Relaxed structures: Pm-3m Ti3AlN(100) on P42/mnm SnO2(100)

5 cells of Ti3AlN(100) on 6 of SnO2(100), with [02-1] along [010]; the film is strained by +4.6% and +3.4% in the plane and −3.2% along its normal. The learned potential PET-MAD placed the film on the substrate, for up to three pairs of terminations. DFT then relaxed up to 6 Å on each side of the interface, with the rest of the substrate held and the rest of the film rigid, and the same atoms of each slab alone.

The interface (15 Al, 15 N, 96 O, 48 Sn and 45 Ti atoms), relaxed in r2SCAN+rVV10:
219
Lattice="0 9.5039 0 -9.6145 0 0 0 0 44.8" pbc="T T F"
O -6.41 1.725 7.168
O -3.206 1.725 7.168
O -0.001 1.725 7.168
O -6.41 6.477 7.168
O -3.206 6.477 7.168
O -0.001 6.477 7.168
Sn -8.013 2.321 8.202
Sn -4.808 2.321 8.202
Sn -1.603 2.321 8.202
Sn -8.013 7.073 8.202
Sn -4.808 7.073 8.202
Sn -1.603 7.073 8.202
O -6.41 3.425 9.062
O -3.205 3.425 9.062
O 0 3.425 9.062
O -6.41 8.177 9.062
O -3.205 8.177 9.062
O 0 8.177 9.062
O -8.013 0.973 9.72
O -4.809 0.973 9.72
O -1.604 0.973 9.72
O -8.013 5.725 9.72
O -4.809 5.725 9.72
O -1.604 5.725 9.72
Sn -6.411 0.005 10.604
Sn -3.206 0.005 10.604
Sn -0.001 0.005 10.604
Sn -6.411 4.757 10.604
Sn -3.206 4.757 10.604
Sn -0.001 4.757 10.604
O -8.013 3.822 11.512
O -4.809 3.822 11.512
O -1.604 3.822 11.512
O -8.013 8.574 11.512
O -4.809 8.574 11.512
O -1.604 8.574 11.512
O -6.41 1.451 12.063
O -3.205 1.451 12.063
O 0 1.451 12.063
O -6.41 6.203 12.063
O -3.205 6.203 12.063
O 0 6.203 12.063
Sn -8.012 2.376 12.976
Sn -4.807 2.376 12.976
Sn -1.602 2.376 12.976
Sn -8.012 7.128 12.976
Sn -4.807 7.128 12.976
Sn -1.602 7.128 12.976
O -6.41 3.3 13.9
O -3.205 3.3 13.9
O 0 3.3 13.9
O -6.41 8.052 13.9
O -3.205 8.052 13.9
O 0 8.052 13.9
O -8.012 0.923 14.428
O -4.807 0.923 14.428
O -1.602 0.923 14.428
O -8.012 5.676 14.428
O -4.807 5.676 14.428
O -1.602 5.676 14.428
Sn -6.41 0 15.352
Sn -3.205 0 15.352
Sn 0 0 15.352
Sn -6.41 4.752 15.352
Sn -3.205 4.752 15.352
Sn 0 4.752 15.352
O -8.012 3.828 16.276
O -4.807 3.828 16.276
O -1.602 3.828 16.276
O -8.012 8.58 16.276
O -4.807 8.58 16.276
O -1.602 8.58 16.276
O -6.41 1.452 16.804
O -3.205 1.452 16.804
O 0 1.452 16.804
O -6.41 6.204 16.804
O -3.205 6.204 16.804
O 0 6.204 16.804
Sn -8.012 2.376 17.728
Sn -4.807 2.376 17.728
Sn -1.602 2.376 17.728
Sn -8.012 7.128 17.728
Sn -4.807 7.128 17.728
Sn -1.602 7.128 17.728
O -6.41 3.3 18.652
O -3.205 3.3 18.652
O 0 3.3 18.652
O -6.41 8.052 18.652
O -3.205 8.052 18.652
O 0 8.052 18.652
O -8.012 0.923 19.18
O -4.807 0.923 19.18
O -1.602 0.923 19.18
O -8.012 5.676 19.18
O -4.807 5.676 19.18
O -1.602 5.676 19.18
Sn -6.41 0 20.104
Sn -3.205 0 20.104
Sn 0 0 20.104
Sn -6.41 4.752 20.104
Sn -3.205 4.752 20.104
Sn 0 4.752 20.104
O -8.022 3.838 21.025
O -4.805 3.853 21.037
O -8.007 8.594 21.039
O -4.803 8.591 21.038
O -1.608 8.589 21.032
O -1.602 3.841 21.056
O -6.415 1.491 21.475
O -3.2 1.478 21.527
O -0.042 1.458 21.547
O -9.596 6.217 21.569
O -6.409 6.213 21.561
O -3.19 6.196 21.573
Sn -8.031 2.357 22.423
Sn -4.811 2.36 22.429
Sn -1.626 2.366 22.508
Sn -4.803 7.118 22.461
Sn -8.005 7.163 22.51
Sn -1.581 7.154 22.484
O -6.417 3.269 23.349
O -3.229 3.309 23.448
O -3.219 7.991 23.442
O -9.613 8.085 23.426
O -0.007 3.24 23.472
O -6.375 8.025 23.455
O -7.998 0.867 23.79
O -4.855 0.933 23.855
O -7.939 5.594 23.871
O -1.535 5.656 23.913
O -1.734 0.902 23.975
O -4.795 5.707 24.008
Sn -6.454 0.064 24.843
Sn -6.372 4.653 24.836
Sn -0.031 0.088 24.925
Sn -9.544 4.808 24.857
Sn -3.145 4.811 24.876
Sn -3.31 9.435 24.915
O -8.106 7.632 25.783
O -1.52 8.199 25.79
O -8.112 2.428 27.143
Ti -8.071 7.284 27.446
Ti -1.55 8.117 27.548
Ti -0.31 1.524 27.602
Ti -9.084 4.189 27.613
Ti -7.13 0.709 27.672
N -5.245 1.561 27.713
N -1.399 3.312 27.669
Ti -6.383 3.401 27.685
N -7.273 5.373 27.77
N -3.367 7.172 27.813
O -2.404 0.517 27.91
O -4.357 4.341 27.947
Ti -2.444 5.122 27.94
O -6.228 8.129 27.897
N -9.205 9.019 27.888
Ti -4.362 9.151 27.968
Ti -3.34 2.429 28.11
Ti -5.246 6.24 28.137
Al -0.487 6.201 29.71
Al -2.323 0.513 29.849
Ti -5.505 1.555 29.808
Ti -1.2 3.352 29.793
Ti -7.38 5.121 29.785
Ti -3.262 7.181 29.831
Ti -9.119 9.191 29.821
Al -8.183 2.408 29.872
Al -4.418 4.293 29.89
Al -6.306 8.217 29.853
Ti -3.379 2.417 31.568
Ti -5.339 6.233 31.572
Ti -4.327 9.092 31.593
Ti -2.38 5.28 31.691
Ti -8.21 7.16 31.689
Ti -1.46 8.114 31.736
Ti -7.243 0.532 31.829
N -5.294 1.473 31.802
Ti -0.485 1.471 31.839
Ti -6.293 3.367 31.85
N -1.473 3.356 31.787
N -7.238 5.291 31.794
N -3.405 7.164 31.807
N -9.156 9.043 31.818
Ti -9.15 4.308 31.88
Al -2.428 0.516 33.759
Ti -5.312 1.468 33.773
Al -8.196 2.417 33.759
Ti -1.466 3.369 33.773
Al -4.351 4.318 33.759
Ti -7.235 5.269 33.773
Al -0.505 6.219 33.759
Ti -3.389 7.17 33.773
Al -6.273 8.119 33.759
Ti -9.158 9.071 33.773
Ti -7.238 0.513 35.722
Ti -0.504 1.47 35.726
Ti -3.392 2.414 35.722
Ti -6.273 3.37 35.726
Ti -9.161 4.314 35.722
Ti -2.427 5.271 35.726
Ti -5.315 6.215 35.722
Ti -8.196 7.172 35.726
Ti -1.469 8.116 35.722
Ti -4.35 9.073 35.726
N -5.315 1.467 35.767
N -1.469 3.368 35.767
N -7.237 5.269 35.767
N -3.392 7.169 35.767
N -9.16 9.07 35.767
Al -2.427 0.518 37.588
Al -8.196 2.419 37.588
Al -4.35 4.32 37.588
Al -0.504 6.22 37.588
Al -6.273 8.121 37.588
Ti -5.309 1.465 37.687
Ti -1.464 3.366 37.687
Ti -7.232 5.267 37.687
Ti -3.386 7.168 37.687
Ti -9.155 9.068 37.687

The strained slab of Pm-3m Ti3AlN(100) alone (15 Al, 15 N and 45 Ti atoms), relaxed in r2SCAN+rVV10:
75
Lattice="0 9.5039 0 -9.6145 0 0 0 0 23.04" pbc="T T F"
N -9.235 0.076 6.52
N -5.39 1.977 6.52
N -1.544 3.877 6.519
N -7.313 5.778 6.519
N -3.467 7.68 6.519
Ti -4.427 0.074 6.842
Ti -7.313 1.026 6.845
Ti -0.583 1.977 6.843
Ti -3.468 2.927 6.844
Ti -6.352 3.877 6.842
Ti -9.236 4.828 6.845
Ti -2.505 5.778 6.841
Ti -5.39 6.729 6.845
Ti -8.273 7.678 6.842
Ti -1.544 8.63 6.844
Ti -9.236 0.076 8.63
Al -2.505 1.027 8.619
Ti -5.391 1.977 8.63
Al -8.274 2.928 8.619
Ti -1.546 3.879 8.63
Al -4.428 4.829 8.619
Ti -7.313 5.779 8.63
Al -0.583 6.729 8.619
Ti -3.466 7.679 8.63
Al -6.351 8.63 8.619
N -9.236 0.079 10.598
Ti -4.429 0.078 10.631
Ti -7.312 1.026 10.634
N -5.391 1.979 10.598
Ti -0.584 1.979 10.63
Ti -3.467 2.928 10.634
Ti -6.352 3.88 10.631
N -1.545 3.88 10.598
Ti -9.235 4.828 10.634
N -7.314 5.781 10.598
Ti -2.506 5.781 10.632
Ti -5.389 6.728 10.635
Ti -8.275 7.682 10.631
N -3.467 7.682 10.598
Ti -1.543 8.629 10.635
Ti -9.235 0.078 12.595
Al -2.505 1.027 12.581
Ti -5.39 1.979 12.595
Al -8.274 2.928 12.581
Ti -1.544 3.879 12.595
Al -4.428 4.829 12.581
Ti -7.312 5.78 12.595
Al -0.582 6.729 12.581
Ti -3.467 7.681 12.595
Al -6.351 8.63 12.581
Ti -4.428 0.08 14.548
Ti -7.315 1.024 14.544
Ti -0.582 1.98 14.548
Ti -3.47 2.925 14.544
Ti -6.35 3.881 14.548
Ti -9.238 4.825 14.544
Ti -2.505 5.782 14.548
Ti -5.392 6.726 14.544
Ti -8.273 7.683 14.548
Ti -1.547 8.627 14.544
N -9.238 0.077 14.589
N -5.392 1.978 14.589
N -1.546 3.879 14.589
N -7.315 5.779 14.589
N -3.469 7.68 14.589
Al -2.505 1.029 16.41
Al -8.274 2.93 16.41
Al -4.428 4.831 16.41
Al -0.582 6.731 16.41
Al -6.351 8.632 16.41
Ti -9.233 0.075 16.509
Ti -5.387 1.976 16.509
Ti -1.541 3.877 16.509
Ti -7.31 5.778 16.509
Ti -3.464 7.679 16.509

The interface (15 Al, 15 N, 96 O, 48 Sn and 45 Ti atoms), relaxed in r2SCAN+rVV10:
219
Lattice="0 9.5039 0 -9.6145 0 0 0 0 44.8" pbc="T T F"
O -6.41 1.725 7.289
O -3.206 1.725 7.289
O -0.001 1.725 7.289
O -6.41 6.477 7.289
O -3.206 6.477 7.289
O -0.001 6.477 7.289
Sn -8.013 2.321 8.324
Sn -4.808 2.321 8.324
Sn -1.603 2.321 8.324
Sn -8.013 7.073 8.324
Sn -4.808 7.073 8.324
Sn -1.603 7.073 8.324
O -6.41 3.425 9.183
O -3.205 3.425 9.183
O 0 3.425 9.183
O -6.41 8.177 9.183
O -3.205 8.177 9.183
O 0 8.177 9.183
O -8.013 0.973 9.841
O -4.809 0.973 9.841
O -1.604 0.973 9.841
O -8.013 5.725 9.841
O -4.809 5.725 9.841
O -1.604 5.725 9.841
Sn -6.411 0.005 10.725
Sn -3.206 0.005 10.725
Sn -0.001 0.005 10.725
Sn -6.411 4.757 10.725
Sn -3.206 4.757 10.725
Sn -0.001 4.757 10.725
O -8.013 3.822 11.633
O -4.809 3.822 11.633
O -1.604 3.822 11.633
O -8.013 8.574 11.633
O -4.809 8.574 11.633
O -1.604 8.574 11.633
O -6.41 1.451 12.185
O -3.205 1.451 12.185
O 0 1.451 12.185
O -6.41 6.203 12.185
O -3.205 6.203 12.185
O 0 6.203 12.185
Sn -8.012 2.376 13.097
Sn -4.807 2.376 13.097
Sn -1.602 2.376 13.097
Sn -8.012 7.128 13.097
Sn -4.807 7.128 13.097
Sn -1.602 7.128 13.097
O -6.41 3.3 14.021
O -3.205 3.3 14.021
O 0 3.3 14.021
O -6.41 8.052 14.021
O -3.205 8.052 14.021
O 0 8.052 14.021
O -8.012 0.923 14.55
O -4.807 0.923 14.55
O -1.602 0.923 14.55
O -8.012 5.676 14.55
O -4.807 5.676 14.55
O -1.602 5.676 14.55
Sn -6.41 0 15.473
Sn -3.205 0 15.473
Sn 0 0 15.473
Sn -6.41 4.752 15.473
Sn -3.205 4.752 15.473
Sn 0 4.752 15.473
O -8.012 3.828 16.397
O -4.807 3.828 16.397
O -1.602 3.828 16.397
O -8.012 8.58 16.397
O -4.807 8.58 16.397
O -1.602 8.58 16.397
O -6.41 1.452 16.926
O -3.205 1.452 16.926
O 0 1.452 16.926
O -6.41 6.204 16.926
O -3.205 6.204 16.926
O 0 6.204 16.926
Sn -8.012 2.376 17.849
Sn -4.807 2.376 17.849
Sn -1.602 2.376 17.849
Sn -8.012 7.128 17.849
Sn -4.807 7.128 17.849
Sn -1.602 7.128 17.849
O -6.41 3.3 18.773
O -3.205 3.3 18.773
O 0 3.3 18.773
O -6.41 8.052 18.773
O -3.205 8.052 18.773
O 0 8.052 18.773
O -8.012 0.923 19.302
O -4.807 0.923 19.302
O -1.602 0.923 19.302
O -8.012 5.676 19.302
O -4.807 5.676 19.302
O -1.602 5.676 19.302
Sn -6.41 0 20.225
Sn -3.205 0 20.225
Sn 0 0 20.225
Sn -6.41 4.752 20.225
Sn -3.205 4.752 20.225
Sn 0 4.752 20.225
O -8.021 3.831 21.171
O -1.591 3.846 21.169
O -4.809 3.852 21.151
O -8.014 8.595 21.186
O -4.803 8.588 21.176
O -1.603 8.598 21.171
O -3.218 1.515 21.597
O -9.598 1.448 21.682
O -6.411 1.438 21.676
O -6.413 6.199 21.707
O -3.192 6.186 21.708
O -0.002 6.218 21.705
Sn -8.001 2.338 22.596
Sn -4.804 2.386 22.553
Sn -1.614 2.365 22.559
Sn -8.017 7.127 22.621
Sn -4.792 7.118 22.608
Sn -1.605 7.169 22.628
O -6.416 3.312 23.469
O -3.199 3.316 23.53
O -9.612 3.206 23.604
O -9.601 8.034 23.637
O -6.401 8.013 23.58
O -3.218 7.985 23.631
O -1.683 0.814 23.848
O -4.775 1.02 24.047
O -4.853 5.665 24.104
O -1.55 5.669 24.056
O -7.937 0.92 24.15
O -8.014 5.693 24.156
Sn -0.038 0.09 25.001
Sn -6.426 4.68 25.011
Sn -0.007 4.706 25.003
Sn -3.196 4.764 24.955
Sn -6.307 9.455 25.014
Sn -3.179 0.153 25.065
O -8.173 8.513 26.216
O -2.413 2.013 26.324
O -8.284 1.881 27.398
O -1.157 6.795 27.362
O -4.148 7.131 27.428
Ti -0.882 1.617 27.481
O -5.138 1.788 27.459
Al -7.661 0.179 27.61
Al -3.497 2.638 27.599
Ti -6.354 3.49 27.577
Ti -8.733 7.262 27.638
Ti -4.707 9.127 27.582
Ti -2.866 5.542 27.664
Al -1.744 8.499 27.732
Al -9.526 4.406 27.79
Al -5.771 6.272 27.805
Ti -8.453 2.352 29.365
N -0.753 1.545 29.508
Ti -5.512 1.553 29.515
N -6.583 3.357 29.531
Ti -7.686 5.224 29.543
Ti -0.958 6.38 29.523
N -4.692 9.169 29.535
Ti -1.712 3.51 29.57
N -2.819 5.396 29.581
N -8.597 7.165 29.589
Ti -3.841 7.28 29.602
Ti -6.723 8.262 29.648
Ti -2.674 0.559 29.714
Ti -4.686 4.407 29.71
Ti -9.499 9.117 29.764
Ti -0.777 1.595 31.545
Ti -6.673 3.39 31.541
Al -7.561 0.6 31.565
Al -3.704 2.49 31.564
Al -9.504 4.375 31.551
Ti -2.744 5.369 31.563
Al -5.691 6.29 31.568
Ti -8.588 7.176 31.567
Al -1.83 8.186 31.587
Ti -4.717 9.16 31.554
Ti -2.774 0.583 33.516
Ti -5.66 1.539 33.516
N -0.851 1.539 33.548
Ti -8.542 2.484 33.516
N -6.62 3.44 33.548
Ti -1.814 3.44 33.516
Ti -4.697 4.385 33.516
Ti -7.583 5.34 33.516
N -2.774 5.341 33.548
Ti -0.851 6.285 33.516
N -8.543 7.242 33.548
Ti -3.737 7.241 33.516
Ti -6.62 8.186 33.516
Ti -9.506 9.142 33.516
N -4.697 9.142 33.548
Al -7.58 0.586 35.526
Ti -0.854 1.536 35.519
Al -3.735 2.486 35.526
Ti -6.623 3.437 35.519
Al -9.503 4.387 35.526
Ti -2.777 5.338 35.519
Al -5.657 6.288 35.526
Ti -8.546 7.238 35.519
Al -1.812 8.189 35.526
Ti -4.7 9.139 35.519
Ti -2.776 0.583 37.311
Ti -5.659 1.532 37.31
Ti -8.545 2.483 37.311
Ti -1.813 3.433 37.31
Ti -4.699 4.384 37.311
Ti -7.581 5.334 37.31
Ti -0.853 6.285 37.311
Ti -3.736 7.234 37.31
Ti -6.622 8.186 37.311
Ti -9.504 9.135 37.31
N -0.85 1.533 37.626
N -6.618 3.434 37.626
N -2.773 5.335 37.626
N -8.541 7.235 37.626
N -4.696 9.136 37.626

The strained slab of Pm-3m Ti3AlN(100) alone (15 Al, 15 N and 45 Ti atoms), relaxed in r2SCAN+rVV10:
75
Lattice="0 9.5039 0 -9.6145 0 0 0 0 23.04" pbc="T T F"
Ti -0.812 1.586 6.506
Ti -6.577 3.484 6.507
Ti -2.731 5.382 6.506
Ti -8.499 7.284 6.507
Ti -4.653 9.185 6.506
Al -7.539 0.636 6.581
Al -3.694 2.536 6.58
Al -9.462 4.437 6.58
Al -5.617 6.337 6.58
Al -1.771 8.239 6.581
N -0.81 1.587 8.437
N -6.578 3.488 8.437
N -2.732 5.388 8.437
N -8.501 7.289 8.437
N -4.655 9.19 8.437
Ti -2.732 0.635 8.532
Ti -5.617 1.587 8.523
Ti -8.5 2.536 8.532
Ti -1.771 3.488 8.524
Ti -4.655 4.437 8.532
Ti -7.54 5.388 8.524
Ti -0.809 6.338 8.532
Ti -3.694 7.289 8.523
Ti -6.577 8.239 8.531
Ti -9.463 9.19 8.523
Ti -0.809 1.587 10.434
Ti -6.578 3.488 10.435
Ti -2.733 5.389 10.434
Ti -8.502 7.29 10.434
Ti -4.656 9.191 10.434
Al -7.539 0.636 10.454
Al -3.694 2.537 10.454
Al -9.462 4.438 10.454
Al -5.616 6.339 10.454
Al -1.771 8.24 10.454
Ti -2.732 0.634 12.401
Ti -5.618 1.589 12.401
N -0.809 1.59 12.433
Ti -8.501 2.534 12.401
N -6.578 3.49 12.433
Ti -1.773 3.49 12.401
Ti -4.655 4.435 12.401
Ti -7.541 5.391 12.401
N -2.732 5.391 12.433
Ti -0.809 6.336 12.401
N -8.501 7.292 12.433
Ti -3.695 7.292 12.401
Ti -6.578 8.237 12.401
Ti -9.464 9.192 12.401
N -4.655 9.193 12.433
Al -7.539 0.636 14.41
Ti -0.813 1.587 14.404
Al -3.693 2.537 14.41
Ti -6.582 3.487 14.404
Al -9.462 4.438 14.41
Ti -2.736 5.388 14.404
Al -5.616 6.338 14.41
Ti -8.504 7.289 14.404
Al -1.77 8.239 14.41
Ti -4.659 9.19 14.404
Ti -2.734 0.633 16.195
Ti -5.617 1.583 16.195
Ti -8.503 2.534 16.195
Ti -1.771 3.483 16.195
Ti -4.657 4.435 16.195
Ti -7.54 5.384 16.195
Ti -0.811 6.335 16.195
Ti -3.694 7.285 16.195
Ti -6.58 8.236 16.195
Ti -9.463 9.186 16.195
N -0.808 1.583 16.51
N -6.577 3.484 16.51
N -2.731 5.385 16.51
N -8.5 7.286 16.51
N -4.654 9.187 16.51
